Relaxed surfaces of Co7Ni2 (Cmcm)

Miller indices refer to the conventional cell with roughly a = 7.4 Å, b = 4.3 Å, c = 12.1 Å. A slab's termination, or an adsorbate's site, needn't be the most stable one. Unless it was free, the lattice is the bulk crystal's, which may come from another functional.

A (001) slab (14 Co and 4 Ni atoms, net moment 28.1 μB), relaxed in r2SCAN with the first 6 atoms held:
18
Lattice="4.281 0 0 -2.1405 3.712 0 0 0 24.0216" pbc="T T F"
Co 1.422 0 10.986
Co -0.713 1.24 11.006
Co 1.428 2.472 11.006
Co 2.851 0 13.016
Ni 0.715 1.235 13.016
Ni -1.425 2.477 13.016
Ni 3.562 1.232 7.019
Ni 1.421 2.48 7.019
Co 1.424 0 7.086
Co 2.862 0 9.025
Co 0.712 1.242 8.985
Co 2.853 2.47 8.985
Co 1.428 0 15.043
Co -0.708 1.24 15.046
Co 1.432 2.472 15.046
Co 2.858 0 16.958
Co 0.718 1.237 16.972
Co -1.423 2.475 16.972
